Relaxed structures: amorphous Si67P20Zr13 oxide

A learned potential made each cell by melting and quenching, and DFT then relaxed it at 0 K.

A cell of the glass, with its volume free (O67P6Si22Zr4), relaxed in r2SCAN+rVV10:
99
Lattice="11.2085 0 0 0 11.2085 0 0 0 11.2085" pbc="T T T"
Si 3.224 2.139 0.046
Si 4.19 8.367 0.129
P 9.109 9.659 0.149
O 7.593 2.493 0.339
O 10.234 2.745 0.424
Zr 6.494 0.854 0.524
O 8.819 8.226 0.611
O 10.65 9.891 0.589
O 4.792 4.599 0.741
O 2.252 5.927 0.659
O 8.293 10.738 0.767
O 2.792 8.506 0.96
O 7.126 5.897 1.063
O 5.515 8.499 1.153
Zr 9.039 6.258 1.34
O 2.879 2.064 1.631
Si 1.977 7.233 1.574
O 0.395 7.715 1.716
Si 5.847 5.241 1.759
O 5.422 10.838 1.845
Si 10.393 3.158 1.995
Si 11.085 9.243 2.029
O 9.735 4.602 2.205
P 5.722 9.459 2.316
O 7.194 1.215 2.65
O 0.679 3.063 2.599
O 6.585 4.041 2.693
Si 2.265 2.916 2.834
O 1.091 10.073 2.766
O 9.586 2.019 2.879
O 4.98 6.042 2.899
O 7.097 9.217 2.92
O 2.936 4.369 3.022
O 9.775 9.406 2.952
O 2.49 6.948 3.086
O 8.674 7.061 3.135
O 4.666 9.091 3.394
P 8.327 1.476 3.568
Si 3.498 5.775 3.568
Si 8.493 8.584 3.587
O 2.75 2.098 4.174
P 6.59 3.659 4.157
O 5.285 2.92 4.424
P 1.112 10.107 4.353
O 4.741 0.303 4.451
O 7.812 2.768 4.471
O 8.695 0.438 4.558
Si 4.217 10.006 4.669
O 2.604 10.084 4.731
Si 4.171 1.766 4.838
O 0.399 0.134 4.862
O 0.369 8.926 4.905
O 6.749 4.89 5.04
O 8.497 8.961 5.131
O 3.59 5.785 5.16
Zr 9.917 10.267 5.75
O 4.817 9.278 5.934
O 4.152 1.85 6.411
O 6.388 7.13 6.507
Si 6.526 5.518 6.582
Si 3.686 5.67 6.784
Si 5.212 8.156 7.036
O 5.125 4.897 7.061
O 9.683 0.44 7.191
O 10.382 8.985 7.23
O 2.461 4.796 7.343
O 3.904 7.221 7.294
O 7.783 5.039 7.446
O 9.61 3.102 7.559
O 2.305 0.466 7.81
Si 3.649 1.354 7.841
Si 9.946 1.624 8.214
Si 9.013 4.419 8.276
O 5.742 9.037 8.274
O 4.755 0.346 8.442
O 10.135 5.621 8.419
O 3.238 2.719 8.593
O 0.258 1.665 8.785
Si 2.558 4.177 8.934
Zr 10.892 8.882 9.005
Si 1.409 0.599 9.173
O 0.668 7.092 9.345
Si 5.306 10.264 9.265
O 0.94 4.559 9.393
O 3.576 5.347 9.412
O 0.879 10.316 9.424
O 9.043 1.509 9.57
P 11.195 5.747 9.588
O 8.651 4.063 9.809
O 9.184 9.613 9.833
O 4.193 9.539 10.239
O 6.487 10.812 10.174
O 2.241 1.09 10.471
Si 8.9 2.69 10.676
O 2.804 3.67 10.786
O 10.46 5.792 10.911
Si 3.624 5.366 11.048
O 4.434 6.857 10.966
O 4.769 1.7 11.146

A cell of the glass, with its volume free (O67P6Si21Zr5), relaxed in r2SCAN+rVV10:
99
Lattice="11.4351 0 0 0 11.4351 0 0 0 11.4351" pbc="T T T"
Si 7.389 4.171 0.004
Zr 7.002 7.281 0.092
O 1.716 8.059 0.117
P 2.568 0.908 0.507
O 0.538 5.669 0.562
O 6.731 5.428 0.714
O 8.776 3.902 0.792
O 10.044 9.551 0.808
O 1.737 11.1 0.94
Si 1.258 6.985 1.216
O 4.104 9.39 1.329
O 10.907 2.578 1.5
O 7.648 8.499 1.52
O 3.277 1.574 1.669
Si 8.886 9.427 1.904
Si 9.546 3.274 2.017
O 8.306 11.033 1.951
O 2.456 6.706 2.365
O 0.369 7.781 2.411
O 8.483 2.048 2.508
P 3.998 9.611 2.819
P 8.73 0.608 2.995
O 10.228 0.475 3.272
O 9.707 4.226 3.316
O 2.554 9.239 3.287
O 4.274 11.018 3.279
Si 1.722 7.81 3.354
O 9.293 9.139 3.459
O 4.964 8.663 3.591
Zr 3.198 1.329 3.714
O 5.463 2.429 3.724
O 1.265 0.976 3.76
O 5.272 5.028 3.84
O 3.288 3.371 4.249
O 7.906 0.427 4.258
P 4.763 3.756 4.302
Si 11.273 1.085 4.425
O 10.913 2.591 4.848
Si 9.828 3.795 4.905
O 1.542 7.602 4.919
O 7.183 8.458 4.932
Si 8.788 8.624 4.911
Zr 6.894 1.984 5.142
Si 5.595 8.497 5.11
O 9.458 7.216 5.294
O 8.401 3.208 5.401
O 3.252 0.803 5.618
O 10.951 0.174 5.707
O 4.966 7.159 5.758
O 5.285 3.435 5.868
O 10.324 4.931 5.925
O 5.156 9.732 6.056
O 9.263 9.654 6.067
O 6.035 0.797 6.346
Si 10.13 6.426 6.539
Si 1.435 7.861 6.517
Si 9.905 10.96 6.739
O 1.368 9.427 6.944
O 0.13 7.051 6.954
Si 4.219 6.715 7.123
Si 5.472 10.919 7.109
Si 3.084 0.985 7.195
O 2.756 7.334 7.238
O 8.724 0.466 7.306
O 4.03 5.135 7.262
Si 4.511 3.623 7.36
O 3.326 2.557 7.531
O 1.641 0.52 7.749
O 9.27 6.553 7.905
O 4.15 11.405 7.896
Si 1.018 10.511 8.095
O 6.639 10.519 8.135
O 10.818 10.665 8.064
O 5.153 7.286 8.323
O 5.588 3.387 8.506
Si 7.812 0.084 8.646
O 7.221 1.5 9.107
Si 9.761 6.96 9.429
Si 6.677 2.913 9.593
O 10.349 8.441 9.564
O 4.021 9.065 9.639
O 10.956 5.872 9.73
P 5.124 8.014 9.7
O 1.207 10.136 9.664
O 7.752 4.148 9.806
O 8.653 10.795 9.786
O 1.899 5.015 9.929
O 6.511 8.593 9.946
Zr 10.44 10.28 10.412
P 0.564 5.048 10.504
O 8.587 6.756 10.513
O 11.274 3.657 10.632
O 10.756 0.906 10.816
O 4.949 7.019 10.838
O 3.478 0.33 10.868
Zr 2.737 9.709 11.097
O 6.326 2.903 11.211
O 1.625 2.011 11.391
Si 0 2.215 11.406

A cell of the glass, with its volume free (O65P6Si21Zr4), relaxed in r2SCAN+rVV10:
96
Lattice="11.0629 0 0 0 11.0629 0 0 0 11.0629" pbc="T T T"
O 3.258 0.67 0.024
O 9.748 8.24 0.029
O 2.898 6.75 0.135
Si 5.864 6.894 0.092
O 7.092 1.633 0.229
Si 9.852 0.565 0.346
Si 0.141 9.004 0.271
P 8.894 7.037 0.471
O 10.864 10.472 0.819
Zr 4.493 10.564 0.82
O 3.182 4.348 0.977
O 3.298 9.087 1.038
O 1.361 2.384 1.349
Si 2.505 7.739 1.34
O 0.915 8.074 1.335
O 8.274 3.733 1.498
O 9.199 1.308 1.607
Si 7.836 2.21 1.621
O 0.303 4.718 1.6
O 5.429 7.205 1.649
O 8.958 6.725 1.935
P 0.856 3.454 2.305
O 4.305 2.598 2.353
Si 3.551 4.027 2.486
O 7.653 10.164 2.52
O 4.898 0.119 2.632
Zr 9.526 4.794 2.71
O 3.04 7.169 2.758
O 6.807 1.953 2.854
Si 4.585 6.708 3.002
O 10.727 3.024 3.147
Si 5.251 1.578 3.203
O 2.09 3.857 3.229
O 4.558 5.096 3.157
P 7.933 10.238 3.946
O 8.193 4.335 4.173
O 9.377 10.97 4.22
O 10.687 5.485 4.311
O 5.132 7.278 4.429
O 8.139 8.827 4.58
O 4.78 1.79 4.73
O 6.991 10.99 4.903
O 9.222 2.184 5.223
P 9.719 0.771 5.481
O 0.184 0.638 5.586
Si 8.517 3.65 5.561
P 0.019 4.854 5.648
O 0.94 3.727 5.729
Si 5.584 6.761 5.917
O 7.209 6.858 6.021
O 5.264 5.192 6.089
Si 8.119 8.184 6.09
Si 4.187 1.549 6.221
O 2.577 1.424 6.311
O 9.664 4.506 6.359
O 9.66 7.926 6.412
O 7.207 3.34 6.479
O 0.556 6.073 6.486
O 9.018 0.248 6.708
O 4.981 0.286 6.85
Si 1.133 1.046 6.905
Si 5.788 3.976 7.013
Zr 6.928 11.045 7.008
O 4.643 2.855 7.064
O 4.922 7.635 7.136
O 7.368 9.167 7.143
Si 10.868 7.28 7.247
O 0.932 8.383 7.518
O 0.077 1.98 7.693
O 1.379 10.874 7.927
O 6.002 4.499 8.528
Si 1.675 9.415 8.517
O 10.17 6.62 8.552
O 2.954 6.761 8.608
Si 4.159 7.838 8.559
O 3.305 9.234 8.626
O 7.167 0.846 8.889
Si 0.052 2.543 9.211
O 10.217 3.907 9.209
O 1.586 2.772 9.559
O 3.531 4.603 9.616
Si 10.502 5.433 9.59
Si 5.134 4.245 9.877
Si 2.558 5.871 9.898
O 5.157 7.688 9.887
O 0.993 5.566 9.957
O 0.967 9.145 9.96
P 7.226 0.42 10.341
O 10.426 1.523 10.26
O 4.952 2.752 10.373
O 6.142 10.464 10.638
O 8.603 10.835 10.627
O 9.429 5.791 10.79
O 5.767 5.312 10.932
Zr 2.95 2.63 10.957
O 7.466 7.347 11.048

A cell of the glass, with its volume free (O68P8Si21Zr3), relaxed in r2SCAN+rVV10:
100
Lattice="11.2833 0 0 0 11.2833 0 0 0 11.2833" pbc="T T T"
O 10.767 2.75 0.172
O 3.292 10.048 0.189
Si 0.377 1.465 0.556
O 5.609 7.188 0.701
O 10.389 7.224 0.79
O 1.907 1.742 0.95
O 8.424 3.136 0.897
P 9.824 3.828 0.882
O 5.721 10.353 0.856
O 5.838 3.689 1.03
O 8.264 10.463 1.061
P 4.231 10.174 1.287
O 6.781 1.288 1.686
Si 7.043 2.864 1.734
O 11.014 9.631 1.765
Si 6.917 10.982 1.771
O 10.863 0.815 1.899
Si 10.886 7.999 2.063
O 4.031 0.189 2.188
O 10.285 4.307 2.176
Si 4.949 7.413 2.167
Si 2.729 1.214 2.28
O 4.335 8.957 2.281
O 3.748 2.674 2.448
O 1.771 4.353 2.519
O 1.047 7.543 2.538
P 0.234 10.858 2.523
O 1.734 11.011 2.508
O 3.688 6.488 2.562
O 6.167 7.19 3.207
O 7.264 3.315 3.263
P 2.668 3.384 3.302
O 9.759 7.891 3.253
O 6.842 10.387 3.259
Zr 1.995 6.133 3.505
O 1.901 2.039 3.588
O 11.09 10.719 3.977
O 8.341 6.156 4.336
O 3.123 4.263 4.468
P 9.7 6.898 4.478
O 7.495 1.19 4.587
O 10.967 6.131 4.559
Si 6.71 6.585 4.608
P 7.167 2.735 4.748
Si 6.956 10.965 4.769
O 5.665 2.747 5.05
O 5.721 5.52 5.231
O 2.558 7.043 5.293
Si 0.748 10.705 5.329
O 1.242 9.14 5.422
O 2.083 0.295 5.479
O 5.506 10.79 5.477
O 8.122 3.391 5.629
O 6.872 7.838 5.636
O 8.089 10.138 5.584
O 9.514 7.861 5.713
P 2.317 8.263 6.142
Zr 4.638 4.086 6.247
Si 8.143 8.649 6.203
O 3.629 9.057 6.249
O 10.917 11.212 6.338
O 3.33 2.55 6.473
Si 2.68 1.159 6.781
Si 4.671 10.263 6.755
O 3.77 0.125 7.412
O 6.067 3.705 7.534
O 1.749 7.906 7.495
Si 0.017 0.497 7.806
O 1.412 1.299 7.789
O 8.087 8.672 7.808
O 5.648 9.663 7.848
O 3.728 4.968 8.025
O 7.32 1.275 8.18
O 10.132 1.477 8.262
Si 6.747 2.788 8.607
O 0.185 10.378 8.588
Si 6.795 9.006 8.752
Si 8.725 1.649 8.993
O 8.253 3.198 9.207
Zr 1.221 7.2 9.33
O 1.6 5.086 9.414
P 3.134 5.252 9.388
O 6.14 7.704 9.418
O 10.536 6.821 9.521
O 3.25 6.746 9.779
O 5.737 2.682 9.895
O 7.318 9.987 9.904
Si 0.12 10.063 10.169
O 6.217 5.261 10.286
O 8.82 0.787 10.363
O 3.791 4.361 10.52
O 1.065 8.809 10.471
O 9.873 9.639 10.501
Si 6.503 6.791 10.691
O 0.401 0.249 10.807
Si 5.378 3.977 10.784
Si 9.649 6.512 10.822
Si 8.56 10.526 10.755
O 8.105 6.975 10.915
O 9.71 4.893 11.051

A cell of the glass, with its volume free (O69P6Si22Zr5), relaxed in r2SCAN+rVV10:
102
Lattice="11.1556 0 0 0 11.1556 0 0 0 11.1556" pbc="T T T"
O 7.597 8.083 0.039
P 9.317 2.517 0.071
O 9.682 9.668 0.052
O 9.091 5.916 0.207
O 1.717 7.735 0.166
O 4.933 3.756 0.253
O 7.18 10.752 0.302
Si 1.667 6.117 0.428
O 1.84 0.841 0.745
O 5.365 1.473 0.845
O 4.043 8.469 1.134
P 4.847 2.819 1.498
O 9.596 3.002 1.46
Si 10.313 9.364 1.549
O 0.644 9.929 1.69
O 10.268 7.818 1.867
O 1.609 5.798 2.011
Zr 8.543 6.763 2.078
Si 1.624 11.136 2.111
O 3.558 2.731 2.225
O 7.637 5.021 2.276
O 9.278 10.213 2.445
O 7.734 1.326 2.536
O 5.85 3.253 2.587
O 7.171 8.133 2.569
O 2.98 10.414 2.642
Si 3.69 8.945 2.674
Zr 8.112 3.313 2.983
Si 8.384 0.08 3.294
O 0.904 0.864 3.255
Si 2.426 6.23 3.342
O 2.709 7.826 3.308
O 3.826 5.388 3.498
O 4.972 9.036 3.646
Si 6.571 8.92 3.817
O 7.176 10.422 4.003
O 9.68 3.751 4.089
O 8.998 6.677 4.125
O 9.485 0.691 4.344
Zr 4.666 3.864 4.372
Si 11.087 0.758 4.537
O 1.534 5.899 4.646
O 6.745 3.494 4.964
O 3.463 2.347 5.2
O 7.032 8.152 5.208
O 0.379 10.466 5.234
Si 8.582 7.639 5.309
O 9.539 9.017 5.269
O 0.171 2.1 5.399
Si 10.238 3.309 5.526
O 4.121 11.107 5.606
P 10.796 9.394 6.088
P 3.409 1.246 6.195
O 4.556 4.643 6.217
O 8.923 2.7 6.285
O 0.522 8.169 6.271
Si 7.507 3.436 6.408
O 10.812 4.558 6.355
Zr 0.846 6.107 6.422
O 2.035 0.904 6.802
O 8.957 7.079 6.795
O 7.739 4.844 7.123
Si 4.972 10.918 7.051
O 6.564 0.024 7.263
O 2.477 5.865 7.441
O 10.413 10.001 7.402
O 4.34 1.273 7.467
O 6.643 2.502 7.482
Si 4.056 5.485 7.504
O 4.807 6.959 7.471
O 4.406 9.595 7.683
O 1.922 3.21 7.825
Si 8.553 5.989 7.915
P 1.503 1.847 8.129
P 7.07 1.204 8.202
O 0.068 1.441 8.255
O 8.522 1.192 8.441
Si 4.648 8.199 8.474
O 9.922 5.693 8.758
O 4.479 4.787 8.936
O 7.502 6.467 9.011
O 8.316 9.898 9.219
Zr 10.08 11.007 9.17
O 2.336 1.243 9.327
O 5.95 8.446 9.38
O 6.211 1.074 9.495
O 3.5 7.873 9.553
O 0.674 10.476 9.906
Si 6.695 7.221 10.145
O 9.716 3.603 10.2
Si 10.078 5.234 10.347
Si 1.943 0.107 10.453
Si 4.513 5.086 10.529
O 3.098 10.143 10.615
O 9.936 1.207 10.832
O 0.481 5.417 10.751
Si 8.107 9.581 10.763
O 5.665 6.197 10.852
Si 3.075 8.559 10.968
Si 6.677 1.083 11.111
O 7.736 2.333 11.104
O 3.079 5.517 11.062

A cell of the glass, with its volume free (O67P6Si22Zr4), relaxed in r2SCAN+rVV10:
99
Lattice="11.1593 0 0 0 11.1593 0 0 0 11.1593" pbc="T T T"
O 1.057 2.796 0.026
O 9.952 0.696 0.12
O 6.861 4.818 0.105
O 0.343 6.65 0.309
O 2.751 0.4 0.354
O 8.641 2.973 0.504
Si 8.419 4.57 0.501
O 0.71 9.84 0.485
O 9.108 7.688 0.567
O 2.888 7.051 0.981
Si 8.492 9.042 1.134
Si 10.683 10.856 1.111
Si 1.829 10.684 1.346
P 1.331 3.366 1.353
O 1.896 4.791 1.355
Si 1.463 6.403 1.406
O 9.604 9.953 1.878
O 0.647 0.465 2.042
O 8.643 5.178 1.98
O 2.499 2.561 2.071
O 0.092 3.374 2.248
O 7.404 8.718 2.307
O 4.542 1.087 2.461
O 2.7 9.993 2.518
O 1.009 6.818 2.882
P 3.663 2.174 3.042
O 4.413 3.496 3.272
Si 8.353 4.881 3.527
O 5.566 9.742 3.551
O 6.776 4.562 3.696
P 6.979 9.172 3.724
Si 10.88 3.498 3.871
Zr 3.863 10.729 3.898
O 9.272 3.622 3.967
O 3.104 1.525 4.307
Si 5.501 3.961 4.441
O 0.444 4.811 4.432
O 8.782 6.148 4.432
O 7.917 10.114 4.404
O 0.251 2.127 4.464
Si 0.921 6.376 4.468
O 6.86 7.816 4.468
O 2.479 6.326 4.959
O 5.882 2.672 5.31
O 4.72 5.031 5.317
O 0.063 7.347 5.37
Si 7.971 7.102 5.464
O 3.843 9.877 5.756
O 9.592 0.881 5.941
Si 11.096 1.439 5.905
Si 3.734 6.14 5.902
O 4.593 7.524 5.919
O 1.011 0.223 6.179
O 8.779 8.168 6.323
O 7.063 6.064 6.395
P 4.815 8.944 6.507
O 6.212 9.421 6.474
Zr 8.375 10.535 6.559
Si 6.443 2.399 6.825
O 7.086 0.976 6.902
O 0.256 2.616 6.99
O 7.42 3.703 7.192
Zr 10.755 7.895 7.337
O 10.292 9.952 7.265
O 3.376 5.632 7.424
P 7.711 5.193 7.535
O 1.032 6.401 7.633
Si 0.66 10.541 7.561
O 9.135 5.511 7.666
O 1.307 9.076 7.716
O 5.153 2.585 7.811
O 4.347 8.711 7.972
P 2.117 5.731 8.38
O 8.119 10.144 8.508
O 0.741 0.497 8.759
O 6.781 5.542 8.752
Zr 0.612 2.513 8.897
O 1.706 4.39 8.888
O 3.386 10.879 9.032
O 2.873 2.212 9.239
Si 4.476 2.761 9.241
O 10.237 7.56 9.293
Si 4.388 9.656 9.29
O 9.859 2.522 9.411
O 2.642 6.583 9.569
O 5.793 10.283 9.637
O 4.712 4.235 9.805
Si 7.362 10.646 9.795
Si 3.365 0.882 10.134
O 7.66 1.073 10.077
Si 5.889 5.304 10.101
O 4.826 1.614 10.361
O 3.78 8.808 10.512
Si 9.015 1.82 10.575
O 5.1 6.625 10.57
O 9.397 5.361 10.653
Si 10.073 6.857 10.703
Si 3.604 7.23 10.71
O 7.759 9.857 11.151
